Relaxed surfaces of W60Zr8Bi8Cs (P4/mmm)

Miller indices refer to the conventional cell with roughly a = 6.3 Å, c = 37.0 Å. A slab's termination, or an adsorbate's site, needn't be the most stable one. Unless it was free, the lattice is the bulk crystal's, which may come from another functional.

A (001) slab (16 Bi, 2 Cs, 120 W and 16 Zr atoms), relaxed in r2SCAN+rVV10:
154
Lattice="8.978 0 0 0 8.978 0 0 0 53.4196" pbc="T T F"
Cs 0 0 8.463
Bi 4.489 2.256 11.448
Bi 2.256 4.489 11.448
Bi 6.722 4.489 11.448
Bi 4.489 6.722 11.448
Bi 2.267 0 11.521
Bi 6.711 0 11.521
Bi 0 2.267 11.521
Bi 0 6.711 11.521
Zr 4.489 4.489 13.846
Zr 0 0 13.862
Zr 4.489 0 13.854
Zr 2.254 2.254 13.857
Zr 6.724 2.254 13.857
Zr 0 4.489 13.854
Zr 2.254 6.724 13.857
Zr 6.724 6.724 13.857
W 2.245 0 15.734
W 6.733 0 15.734
W 0 2.245 15.734
W 4.489 2.245 15.733
W 2.245 4.489 15.733
W 6.733 4.489 15.733
W 0 6.733 15.734
W 4.489 6.733 15.733
W 0 0 17.233
W 4.489 0 17.234
W 2.245 2.245 17.234
W 6.733 2.245 17.234
W 0 4.489 17.234
W 4.489 4.489 17.234
W 2.245 6.733 17.234
W 6.733 6.733 17.234
W 2.245 0 18.851
W 6.733 0 18.851
W 0 2.245 18.851
W 4.489 2.245 18.852
W 2.245 4.489 18.852
W 6.733 4.489 18.852
W 0 6.733 18.851
W 4.489 6.733 18.852
W 0 0 20.396
W 4.489 0 20.396
W 2.244 2.244 20.396
W 6.734 2.244 20.396
W 0 4.489 20.396
W 4.489 4.489 20.396
W 2.244 6.734 20.396
W 6.734 6.734 20.396
W 2.244 0 21.985
W 6.734 0 21.985
W 0 2.244 21.985
W 4.489 2.244 21.985
W 2.244 4.489 21.985
W 6.734 4.489 21.985
W 0 6.734 21.985
W 4.489 6.734 21.985
W 0 0 23.554
W 4.489 0 23.554
W 2.244 2.244 23.554
W 6.734 2.244 23.554
W 0 4.489 23.554
W 4.489 4.489 23.554
W 2.244 6.734 23.554
W 6.734 6.734 23.554
W 2.244 0 25.135
W 6.734 0 25.135
W 0 2.244 25.135
W 4.489 2.244 25.135
W 2.244 4.489 25.135
W 6.734 4.489 25.135
W 0 6.734 25.135
W 4.489 6.734 25.135
W 0 0 26.71
W 4.489 0 26.71
W 2.244 2.244 26.71
W 6.733 2.244 26.71
W 0 4.489 26.71
W 4.489 4.489 26.71
W 2.244 6.733 26.71
W 6.733 6.733 26.71
W 2.245 0 28.285
W 6.733 0 28.285
W 0 2.245 28.285
W 4.489 2.245 28.285
W 2.245 4.489 28.285
W 6.733 4.489 28.285
W 0 6.733 28.285
W 4.489 6.733 28.285
W 0 0 29.865
W 4.489 0 29.865
W 2.245 2.245 29.865
W 6.733 2.245 29.865
W 0 4.489 29.865
W 4.489 4.489 29.865
W 2.245 6.733 29.865
W 6.733 6.733 29.865
W 2.245 0 31.435
W 6.733 0 31.435
W 0 2.245 31.435
W 4.489 2.245 31.435
W 2.245 4.489 31.435
W 6.733 4.489 31.435
W 0 6.733 31.435
W 4.489 6.733 31.435
W 0 0 33.023
W 4.489 0 33.024
W 2.245 2.245 33.024
W 6.733 2.245 33.024
W 0 4.489 33.024
W 4.489 4.489 33.024
W 2.245 6.733 33.024
W 6.733 6.733 33.024
W 2.244 0 34.568
W 6.734 0 34.568
W 0 2.244 34.568
W 4.489 2.244 34.568
W 2.244 4.489 34.568
W 6.734 4.489 34.568
W 0 6.734 34.568
W 4.489 6.734 34.568
W 0 0 36.186
W 4.489 0 36.186
W 2.244 2.244 36.186
W 6.734 2.244 36.186
W 0 4.489 36.186
W 4.489 4.489 36.186
W 2.244 6.734 36.186
W 6.734 6.734 36.186
W 2.244 0 37.687
W 6.734 0 37.687
W 0 2.244 37.687
W 4.489 2.244 37.686
W 2.244 4.489 37.686
W 6.734 4.489 37.686
W 0 6.734 37.687
W 4.489 6.734 37.686
Zr 0 0 39.573
Zr 4.489 0 39.566
Zr 2.235 2.235 39.563
Zr 6.743 2.235 39.563
Zr 0 4.489 39.566
Zr 4.489 4.489 39.557
Zr 2.235 6.743 39.563
Zr 6.743 6.743 39.563
Bi 4.489 2.222 41.898
Bi 2.222 4.489 41.898
Bi 6.756 4.489 41.898
Bi 4.489 6.756 41.898
Bi 2.233 0 41.972
Bi 6.745 0 41.972
Bi 0 2.233 41.972
Bi 0 6.745 41.972
Cs 4.489 4.489 44.957

A (110) slab (24 Bi, 3 Cs, 180 W and 24 Zr atoms), relaxed in r2SCAN+rVV10 with the first 77 atoms held:
231
Lattice="8.978 0 0 0 37.0396 0 0 0 27.6084" pbc="T T F"
W 2.244 0 12.685
W 6.733 0 12.685
W 0 1.575 12.685
W 4.489 1.575 12.685
W 2.244 3.157 12.685
W 6.733 3.157 12.685
W 0 4.725 12.685
W 4.489 4.725 12.685
W 2.244 6.316 12.685
W 6.733 6.316 12.685
W 0 7.858 12.685
W 4.489 7.858 12.685
W 2.244 9.477 12.685
W 6.733 9.477 12.685
W 0 10.977 12.685
W 4.489 10.977 12.685
Zr 2.244 12.851 12.685
Zr 6.733 12.851 12.685
Bi 0 15.221 12.691
Bi 4.489 15.221 12.679
Bi 0 21.819 12.691
Bi 4.489 21.819 12.679
Zr 2.244 24.188 12.685
Zr 6.733 24.188 12.685
W 0 26.062 12.685
W 4.489 26.062 12.685
W 2.244 27.563 12.685
W 6.733 27.563 12.685
W 0 29.181 12.685
W 4.489 29.181 12.685
W 2.244 30.724 12.685
W 6.733 30.724 12.685
W 0 32.314 12.685
W 4.489 32.314 12.685
W 2.244 33.883 12.685
W 6.733 33.883 12.685
W 0 35.465 12.685
W 4.489 35.465 12.685
W 0 0 14.929
W 4.489 0 14.929
W 2.244 1.575 14.929
W 6.733 1.575 14.929
W 0 3.157 14.929
W 4.489 3.157 14.929
W 2.245 4.725 14.929
W 6.733 4.725 14.929
W 0 6.316 14.929
W 4.489 6.316 14.929
W 2.245 7.858 14.929
W 6.733 7.858 14.929
W 0 9.477 14.929
W 4.489 9.477 14.929
W 2.244 10.977 14.929
W 6.734 10.977 14.929
Zr 0 12.856 14.929
Zr 4.489 12.854 14.929
Bi 2.239 15.221 14.929
Bi 6.739 15.221 14.929
Cs 4.489 18.52 14.929
Bi 2.239 21.819 14.929
Bi 6.739 21.819 14.929
Zr 0 24.183 14.929
Zr 4.489 24.186 14.929
W 2.244 26.062 14.929
W 6.734 26.062 14.929
W 0 27.562 14.929
W 4.489 27.562 14.929
W 2.245 29.181 14.929
W 6.733 29.181 14.929
W 0 30.724 14.929
W 4.489 30.724 14.929
W 2.245 32.314 14.929
W 6.733 32.314 14.929
W 0 33.882 14.929
W 4.489 33.882 14.929
W 2.244 35.465 14.929
W 6.733 35.465 14.929
Bi 4.489 13.346 6.767
Bi 4.489 23.694 6.767
Zr 2.064 12.35 7.897
Zr 6.914 12.35 7.897
Bi 0 14.578 7.85
Bi 0 22.462 7.85
Zr 2.064 24.69 7.897
Zr 6.914 24.69 7.897
W 0 10.592 8.218
W 4.489 10.723 8.153
W 4.489 26.316 8.153
W 0 26.448 8.218
W 2.244 0 8.295
W 6.734 0 8.295
W 0 1.563 8.289
W 4.489 1.562 8.288
W 2.245 3.126 8.285
W 6.733 3.126 8.285
W 0 4.667 8.274
W 4.489 4.666 8.273
W 2.246 6.215 8.278
W 6.732 6.215 8.278
W 0 7.699 8.253
W 4.489 7.728 8.261
W 2.27 9.286 8.284
W 6.708 9.286 8.284
W 2.27 27.753 8.284
W 6.708 27.753 8.284
W 0 29.341 8.253
W 4.489 29.311 8.261
W 2.246 30.824 8.278
W 6.732 30.824 8.278
W 0 32.373 8.274
W 4.489 32.374 8.273
W 2.245 33.913 8.285
W 6.733 33.913 8.285
W 0 35.477 8.289
W 4.489 35.478 8.288
Cs 0 18.52 9.872
Bi 2.314 14.967 10.068
Bi 6.664 14.967 10.068
Bi 2.314 22.072 10.068
Bi 6.664 22.072 10.068
Zr 4.489 12.815 10.212
Zr 4.489 24.225 10.212
W 2.245 1.565 10.446
W 6.733 1.565 10.446
W 0 3.13 10.449
W 4.489 3.132 10.448
W 2.246 4.689 10.447
W 6.732 4.689 10.447
W 2.255 10.924 10.398
W 6.723 10.924 10.398
Zr 0 12.723 10.449
Zr 0 24.316 10.449
W 2.255 26.116 10.398
W 6.723 26.116 10.398
W 2.246 32.351 10.447
W 6.732 32.351 10.447
W 0 33.91 10.449
W 4.489 33.907 10.448
W 2.245 35.475 10.446
W 6.733 35.475 10.446
W 0 0 10.45
W 4.489 0 10.45
W 0 6.264 10.452
W 4.489 6.266 10.456
W 2.251 7.805 10.455
W 6.727 7.805 10.455
W 0 9.398 10.467
W 4.489 9.412 10.459
W 0 27.641 10.467
W 4.489 27.628 10.459
W 2.251 29.235 10.455
W 6.727 29.235 10.455
W 0 30.775 10.452
W 4.489 30.774 10.456
W 2.245 0 17.164
W 6.733 0 17.164
W 0 1.564 17.168
W 4.489 1.565 17.169
W 2.245 3.131 17.165
W 6.733 3.131 17.165
W 0 4.687 17.168
W 4.489 4.689 17.167
W 2.245 6.265 17.161
W 6.733 6.265 17.161
W 0 7.805 17.159
W 4.489 7.806 17.158
W 2.243 9.409 17.163
W 6.735 9.409 17.163
W 0 10.922 17.223
W 4.489 10.924 17.217
W 0 26.118 17.223
W 4.489 26.116 17.217
W 2.243 27.63 17.163
W 6.735 27.63 17.163
W 0 29.234 17.159
W 4.489 29.234 17.158
W 2.245 30.774 17.161
W 6.733 30.774 17.161
W 0 32.352 17.168
W 4.489 32.35 17.167
W 2.245 33.908 17.165
W 6.733 33.908 17.165
W 0 35.476 17.168
W 4.489 35.475 17.169
Zr 2.234 12.759 17.288
Zr 6.744 12.759 17.288
Zr 2.234 24.281 17.288
Zr 6.744 24.281 17.288
Bi 4.489 14.889 17.502
Bi 4.489 22.15 17.502
Bi 0 14.881 17.56
Bi 0 22.158 17.56
W 0 0 19.319
W 4.489 0 19.32
W 2.244 1.562 19.326
W 6.734 1.562 19.326
W 0 3.123 19.328
W 4.489 3.122 19.33
W 2.246 4.666 19.34
W 6.732 4.666 19.34
W 0 6.211 19.338
W 4.489 6.213 19.339
W 0 9.269 19.337
W 4.489 9.278 19.328
Cs 0 18.52 19.27
W 0 27.77 19.337
W 4.489 27.761 19.328
W 0 30.828 19.338
W 4.489 30.827 19.339
W 2.246 32.374 19.34
W 6.732 32.374 19.34
W 0 33.916 19.328
W 4.489 33.918 19.33
W 2.244 35.478 19.326
W 6.734 35.478 19.326
W 2.245 7.715 19.362
W 6.733 7.715 19.362
W 2.243 10.672 19.431
W 6.735 10.672 19.431
W 2.243 26.368 19.431
W 6.735 26.368 19.431
W 2.245 29.324 19.362
W 6.733 29.324 19.362
Zr 4.489 12.297 19.737
Zr 4.489 24.742 19.737
Zr 0 12.272 19.783
Zr 0 24.768 19.783
Bi 2.237 14.017 20.276
Bi 6.741 14.017 20.276
Bi 2.237 23.022 20.276
Bi 6.741 23.022 20.276

A (001) slab (8 Bi, 1 Cs, 60 W and 8 Zr atoms), relaxed in r2SCAN+rVV10 with the first 64 atoms held:
77
Lattice="6.3484 0 0 0 6.3484 0 0 0 50.1208" pbc="T T F"
Zr 0 0 13.856
Zr 3.174 0 13.858
Zr 0 3.174 13.858
Zr 3.174 3.174 13.854
W 1.587 1.587 15.733
W 4.761 1.587 15.733
W 1.587 4.761 15.733
W 4.761 4.761 15.733
W 0 0 17.232
W 3.174 0 17.233
W 0 3.174 17.233
W 3.174 3.174 17.232
W 1.587 1.587 18.852
W 4.761 1.587 18.852
W 1.587 4.761 18.852
W 4.761 4.761 18.852
W 0 0 20.394
W 3.174 0 20.394
W 0 3.174 20.394
W 3.174 3.174 20.394
W 1.587 1.587 21.985
W 4.761 1.587 21.985
W 1.587 4.761 21.985
W 4.761 4.761 21.985
W 0 0 23.553
W 3.174 0 23.553
W 0 3.174 23.553
W 3.174 3.174 23.553
W 1.587 1.587 25.135
W 4.761 1.587 25.135
W 1.587 4.761 25.135
W 4.761 4.761 25.135
W 0 0 26.71
W 3.174 0 26.71
W 0 3.174 26.71
W 3.174 3.174 26.71
W 1.587 1.587 28.285
W 4.761 1.587 28.285
W 1.587 4.761 28.285
W 4.761 4.761 28.285
W 0 0 29.867
W 3.174 0 29.867
W 0 3.174 29.867
W 3.174 3.174 29.867
W 1.587 1.587 31.435
W 4.761 1.587 31.435
W 1.587 4.761 31.435
W 4.761 4.761 31.435
W 0 0 33.026
W 3.174 0 33.025
W 0 3.174 33.025
W 3.174 3.174 33.026
W 1.587 1.587 34.568
W 4.761 1.587 34.568
W 1.587 4.761 34.568
W 4.761 4.761 34.568
W 0 0 36.187
W 3.174 0 36.187
W 0 3.174 36.187
W 3.174 3.174 36.187
W 1.587 1.587 37.687
W 4.761 1.587 37.687
W 1.587 4.761 37.687
W 4.761 4.761 37.687
Cs 0 0 8.376
Bi 1.593 1.593 11.499
Bi 4.755 1.593 11.499
Bi 1.593 4.755 11.499
Bi 4.755 4.755 11.499
Zr 0 0 39.568
Zr 3.174 0 39.568
Zr 0 3.174 39.568
Zr 3.174 3.174 39.569
Bi 1.587 1.587 41.97
Bi 4.761 1.587 41.97
Bi 1.587 4.761 41.97
Bi 4.761 4.761 41.97

A (111) slab (24 Bi, 3 Cs, 180 W and 24 Zr atoms), relaxed in r2SCAN+rVV10 with the first 109 atoms held:
231
Lattice="8.978 0 0 4.489 37.3106 0 0 0 31.1895" pbc="T T F"
W 2.244 1.784 12.629
W 6.733 1.784 12.629
Bi 6.728 20.58 12.646
Bi 11.228 20.58 12.646
W 4.489 3.341 12.818
W 8.978 3.341 12.818
Zr 4.489 22.927 12.931
Zr 8.978 22.93 12.931
W 2.244 4.92 13.009
W 6.733 4.92 13.009
W 4.489 6.451 13.195
W 8.978 6.451 13.195
W 6.733 24.793 13.157
W 11.223 24.793 13.157
W 4.489 26.282 13.337
W 8.978 26.282 13.337
W 2.244 8.058 13.39
W 6.733 8.058 13.39
W 6.734 27.889 13.532
W 11.222 27.889 13.532
W 4.489 9.547 13.57
W 8.978 9.547 13.57
W 4.489 29.42 13.718
W 8.978 29.42 13.718
Zr 2.244 11.408 13.796
Zr 6.733 11.408 13.796
W 6.734 31 13.909
W 11.222 31 13.909
Bi 4.489 13.761 14.075
Bi 8.978 13.759 14.087
W 4.489 32.556 14.098
W 8.978 32.556 14.098
W 6.733 34.127 14.288
W 11.222 34.127 14.288
W 4.489 35.69 14.478
W 8.978 35.69 14.478
W 6.733 37.254 14.667
W 11.222 37.254 14.667
W 4.489 1.514 14.858
W 8.978 1.514 14.858
Bi 4.489 20.311 14.869
Bi 8.978 20.309 14.88
W 2.245 3.071 15.046
W 6.733 3.071 15.046
W 4.489 4.65 15.238
W 8.978 4.65 15.238
Zr 6.733 22.662 15.16
Zr 11.222 22.662 15.16
W 2.245 6.181 15.423
W 6.733 6.181 15.423
W 4.489 24.523 15.385
W 8.978 24.523 15.385
W 4.489 7.788 15.618
W 8.978 7.788 15.618
W 6.733 26.012 15.566
W 11.222 26.012 15.566
W 2.244 9.277 15.798
W 6.734 9.277 15.798
W 4.489 27.619 15.76
W 8.978 27.619 15.76
W 6.733 29.15 15.946
W 11.222 29.15 15.946
Zr 4.489 11.14 16.024
Zr 8.978 11.143 16.024
W 4.489 30.729 16.137
W 8.978 30.73 16.137
Bi 2.239 13.49 16.309
Bi 6.739 13.49 16.309
W 6.733 32.286 16.326
W 11.222 32.286 16.326
W 4.489 33.857 16.516
W 8.978 33.857 16.516
Cs 4.489 16.765 16.706
W 6.733 35.42 16.706
W 11.222 35.42 16.706
W 4.489 36.984 16.895
W 8.978 36.984 16.895
W 2.244 1.244 17.086
W 6.733 1.244 17.086
Bi 6.739 20.04 17.103
Bi 11.217 20.04 17.103
W 4.489 2.8 17.274
W 8.978 2.8 17.274
Zr 4.489 22.39 17.388
Zr 8.978 22.387 17.387
W 2.244 4.379 17.466
W 6.733 4.379 17.466
W 6.734 24.253 17.613
W 11.222 24.253 17.613
W 4.489 5.911 17.651
W 8.978 5.911 17.651
W 2.244 7.518 17.846
W 6.733 7.518 17.846
W 4.489 25.742 17.794
W 8.978 25.742 17.794
W 4.489 9.007 18.027
W 8.978 9.007 18.026
W 6.733 27.349 17.989
W 11.223 27.349 17.989
W 4.489 28.88 18.174
W 8.978 28.88 18.174
Zr 2.244 10.868 18.252
Zr 6.733 10.868 18.252
W 6.733 30.459 18.366
W 11.223 30.459 18.366
Bi 4.489 13.219 18.543
Bi 8.978 13.221 18.531
W 4.489 32.016 18.554
W 8.978 32.016 18.554
Bi 6.726 22.366 7.601
Bi 11.23 22.366 7.601
Zr 4.489 24.12 8.175
Zr 8.978 24.102 8.191
W 6.734 25.655 8.735
W 11.222 25.655 8.735
W 4.489 27.034 8.985
W 8.978 27.03 8.986
W 6.733 28.579 9.148
W 11.223 28.579 9.148
W 4.489 30.068 9.353
W 8.978 30.067 9.353
W 6.734 31.6 9.54
W 11.222 31.6 9.54
W 4.489 33.132 9.737
W 8.978 33.133 9.735
W 6.734 34.686 9.928
W 11.222 34.686 9.928
Bi 4.489 21.2 10.127
Bi 8.978 21.203 10.136
W 4.489 36.241 10.125
W 8.978 36.241 10.124
W 2.244 0.487 10.306
W 6.734 0.487 10.306
W 4.489 2.048 10.491
W 8.978 2.05 10.493
Zr 6.732 23.33 10.622
Zr 11.224 23.33 10.622
W 2.245 3.594 10.667
W 6.733 3.594 10.667
W 4.489 5.144 10.852
W 8.978 5.143 10.853
W 4.489 25.126 10.886
W 8.978 25.129 10.889
W 2.244 6.648 11.014
W 6.734 6.648 11.014
W 6.733 26.627 11.129
W 11.223 26.627 11.129
W 4.489 8.217 11.237
W 8.978 8.211 11.235
W 2.243 9.615 11.349
W 6.735 9.615 11.349
Zr 4.489 11.301 11.323
Zr 8.978 11.284 11.293
Bi 2.233 13.207 11.252
Bi 6.745 13.207 11.252
W 4.489 28.217 11.324
W 8.978 28.216 11.324
W 6.733 29.748 11.509
W 11.223 29.748 11.509
Cs 8.978 17.018 11.64
W 4.489 31.314 11.694
W 8.978 31.314 11.694
W 6.734 32.862 11.884
W 11.222 32.862 11.884
W 4.489 34.42 12.067
W 8.978 34.42 12.066
W 6.734 35.975 12.26
W 11.222 35.975 12.26
W 4.489 0.223 12.443
W 8.978 0.222 12.443
W 6.734 33.578 18.741
W 11.222 33.578 18.741
W 4.489 35.136 18.924
W 8.978 35.137 18.923
W 6.734 36.692 19.117
W 11.222 36.692 19.117
W 4.489 0.941 19.302
W 8.978 0.939 19.302
W 2.246 2.487 19.491
W 6.732 2.487 19.491
Bi 4.489 20.138 19.559
W 4.489 4.056 19.672
W 8.978 4.054 19.676
Zr 6.529 22.459 19.829
Zr 11.427 22.459 19.829
W 8.978 24.108 19.845
W 4.489 24.269 19.845
W 2.251 5.584 19.86
W 6.727 5.584 19.86
W 6.767 25.578 19.949
W 11.189 25.578 19.949
W 4.489 7.181 20.047
W 8.978 7.167 20.038
W 8.978 27.139 20.164
W 4.489 27.169 20.176
W 2.253 8.672 20.291
W 6.725 8.672 20.291
W 6.735 28.653 20.328
W 11.221 28.653 20.328
Bi 8.978 21.078 20.397
Zr 8.978 10.471 20.46
W 4.489 30.208 20.518
W 8.978 30.208 20.518
Zr 4.489 10.525 20.694
W 6.734 31.749 20.692
W 11.222 31.749 20.692
W 4.489 33.312 20.879
W 8.978 33.314 20.879
Bi 2.331 12.654 21.108
Bi 6.647 12.654 21.108
W 6.732 34.871 21.059
W 11.224 34.871 21.059
W 4.489 36.426 21.257
W 8.978 36.425 21.257
W 2.245 0.671 21.448
W 6.733 0.671 21.448
Cs 8.978 15.868 21.495
W 4.489 2.2 21.646
W 8.978 2.202 21.644
W 2.247 3.74 21.827
W 6.731 3.74 21.827
W 4.489 5.241 22.027
W 8.978 5.21 22.032
W 2.27 6.79 22.195
W 6.708 6.79 22.195
W 8.978 8.076 22.415
W 4.489 8.202 22.492
Zr 2.057 9.791 22.941
Zr 6.921 9.791 22.941
Bi 8.978 12.002 23.272
Bi 4.489 10.64 24.174

A (111) slab (24 Bi, 3 Cs, 180 W and 24 Zr atoms), relaxed in r2SCAN+rVV10 with the first 81 atoms held:
231
Lattice="8.978 0 0 4.489 37.3106 0 0 0 29.5597" pbc="T T F"
W 6.733 35.207 12.457
W 11.222 35.207 12.457
W 4.489 36.771 12.646
W 8.978 36.771 12.646
W 2.244 1.023 12.836
W 6.733 1.023 12.836
W 4.489 2.594 13.026
W 8.978 2.594 13.026
Bi 4.489 21.391 13.037
Bi 8.978 21.389 13.049
W 2.245 4.151 13.215
W 6.733 4.151 13.215
Zr 6.733 23.742 13.328
Zr 11.222 23.742 13.328
W 4.489 5.73 13.406
W 8.978 5.73 13.406
W 2.245 7.261 13.592
W 6.733 7.261 13.592
W 4.489 25.603 13.554
W 8.978 25.603 13.554
W 6.733 27.092 13.734
W 11.222 27.092 13.734
W 4.489 8.869 13.787
W 8.978 8.868 13.787
W 4.489 28.699 13.929
W 8.978 28.699 13.929
W 2.244 10.357 13.967
W 6.734 10.357 13.967
W 6.733 30.231 14.115
W 11.222 30.231 14.115
Zr 4.489 12.22 14.193
Zr 8.978 12.223 14.193
W 4.489 31.81 14.306
W 8.978 31.81 14.306
Bi 2.239 14.57 14.478
Bi 6.739 14.57 14.478
W 6.733 33.366 14.495
W 11.222 33.366 14.495
W 4.489 34.937 14.685
W 8.978 34.937 14.685
Cs 4.489 17.845 14.875
W 6.733 36.5 14.875
W 11.222 36.5 14.875
W 4.489 0.753 15.064
W 8.978 0.753 15.064
W 2.244 2.324 15.254
W 6.733 2.324 15.254
Bi 6.739 21.12 15.271
Bi 11.217 21.12 15.271
W 4.489 3.881 15.443
W 8.978 3.881 15.443
W 2.244 5.46 15.634
W 6.733 5.46 15.634
Zr 4.489 23.47 15.556
Zr 8.978 23.468 15.556
W 4.489 6.991 15.82
W 8.978 6.991 15.82
W 6.734 25.333 15.782
W 11.222 25.333 15.782
W 2.244 8.598 16.015
W 6.733 8.598 16.015
W 4.489 26.822 15.963
W 8.978 26.822 15.963
W 4.489 10.087 16.195
W 8.978 10.087 16.195
W 6.733 28.429 16.157
W 11.223 28.429 16.157
W 4.489 29.961 16.343
W 8.978 29.96 16.343
Zr 2.244 11.948 16.421
Zr 6.733 11.948 16.421
W 6.733 31.54 16.534
W 11.223 31.54 16.534
Bi 4.489 14.3 16.712
Bi 8.978 14.301 16.7
W 4.489 33.096 16.723
W 8.978 33.096 16.723
W 6.733 34.667 16.913
W 11.222 34.667 16.913
W 4.489 36.23 17.103
W 8.978 36.23 17.103
Bi 4.479 23.953 7.395
Bi 8.957 22.579 8.33
W 4.484 0.13 8.41
W 8.983 0.127 8.41
Bi 2.255 13.445 8.382
W 2.244 1.598 8.528
W 6.734 1.596 8.531
Zr 6.911 24.797 8.634
W 4.492 3.159 8.673
W 8.976 3.159 8.676
Zr 11.03 24.778 8.659
W 2.245 4.649 8.826
W 6.734 4.65 8.826
W 4.486 6.192 9.016
W 8.982 6.192 9.017
W 4.485 26.382 9.085
W 6.735 7.648 9.175
W 2.247 7.678 9.185
W 8.972 26.504 9.166
W 4.469 9.228 9.406
W 9.004 9.222 9.397
W 2.249 10.662 9.438
Zr 4.668 12.327 9.419
Zr 8.815 12.309 9.378
W 6.704 27.791 9.385
W 11.246 27.785 9.39
W 6.74 10.531 9.489
Bi 6.757 14.51 9.588
W 4.486 29.336 9.558
W 8.977 29.369 9.556
W 6.73 30.833 9.755
W 11.224 30.833 9.756
W 4.488 32.385 9.944
W 8.978 32.386 9.946
Cs 8.832 18.472 10.139
W 6.733 33.916 10.123
W 11.223 33.918 10.119
W 4.488 35.471 10.264
W 8.979 35.472 10.262
W 6.733 36.989 10.371
W 11.223 36.987 10.372
Bi 6.643 21.932 10.468
Bi 11.289 21.94 10.507
W 4.488 1.283 10.617
W 8.979 1.282 10.618
W 2.246 2.832 10.804
W 6.733 2.829 10.804
Zr 4.494 24.062 10.885
W 4.489 4.397 10.994
W 8.979 4.396 10.993
Zr 8.961 24.125 11.133
W 2.246 5.953 11.188
W 6.733 5.954 11.184
W 6.719 25.924 11.291
W 11.23 25.92 11.293
W 4.484 7.49 11.376
W 8.985 7.489 11.373
W 4.487 27.415 11.532
W 8.976 27.429 11.541
W 2.246 9.078 11.572
W 6.736 9.066 11.577
W 4.483 10.594 11.697
W 8.991 10.589 11.692
Zr 2.233 12.484 11.742
W 6.726 29.014 11.72
W 11.229 29.013 11.721
Bi 4.416 14.636 11.9
Bi 9.053 14.659 11.851
W 4.488 30.542 11.91
W 8.978 30.544 11.907
Zr 6.752 12.374 11.964
W 6.732 32.11 12.088
W 11.223 32.11 12.089
W 4.488 33.651 12.279
W 8.979 33.652 12.279
W 2.245 0.477 17.286
W 6.733 0.476 17.285
W 4.488 2.028 17.471
W 8.978 2.026 17.471
W 2.245 3.577 17.659
W 6.732 3.576 17.66
W 4.488 5.144 17.839
W 8.978 5.143 17.842
Zr 6.755 23.313 17.788
Bi 9.057 21.027 17.91
Bi 4.413 21.057 17.856
W 2.251 6.675 18.03
W 6.726 6.674 18.032
Zr 11.205 23.213 17.998
W 4.483 25.101 18.055
W 8.989 25.106 18.062
W 4.488 8.271 18.218
W 8.976 8.257 18.207
W 6.736 26.622 18.167
W 11.223 26.607 18.176
W 4.482 28.207 18.377
W 8.986 28.207 18.38
W 2.251 9.767 18.457
W 6.72 9.762 18.46
Zr 8.959 11.564 18.617
W 6.733 29.727 18.558
W 11.224 29.729 18.557
W 4.488 31.311 18.759
W 8.98 31.312 18.76
Zr 4.499 11.621 18.863
W 6.733 32.852 18.935
W 11.224 32.852 18.936
Bi 2.314 13.74 19.246
W 4.489 34.456 19.205
W 8.978 34.458 19.206
Bi 6.64 13.753 19.294
W 6.733 35.978 19.294
W 11.223 35.978 19.294
W 4.489 0.22 19.436
W 8.978 0.222 19.437
W 2.246 1.77 19.613
W 6.731 1.772 19.609
Cs 8.818 17.218 19.598
W 4.489 3.314 19.812
W 8.978 3.313 19.807
W 2.246 4.847 19.993
W 6.73 4.847 19.994
Bi 6.758 21.138 20.139
W 4.487 6.343 20.2
W 8.976 6.312 20.203
Zr 4.694 23.364 20.341
W 11.226 25.028 20.307
W 6.74 25.178 20.265
W 2.268 7.891 20.363
W 6.704 7.885 20.37
Zr 8.782 23.383 20.392
W 4.461 26.464 20.355
W 9.012 26.471 20.366
W 8.972 9.173 20.583
W 6.735 28.02 20.579
W 11.225 27.993 20.571
W 4.485 9.296 20.663
W 4.486 29.497 20.734
W 8.984 29.498 20.736
W 6.734 30.989 20.886
W 11.222 30.992 20.889
W 4.487 32.531 21.042
W 8.981 32.533 21.04
Zr 2.047 10.9 21.092
Zr 6.917 10.882 21.121
W 6.731 34.003 21.139
W 11.226 34.012 21.139
Bi 11.23 22.233 21.309
Bi 8.956 13.11 21.412
Bi 4.479 11.724 22.349
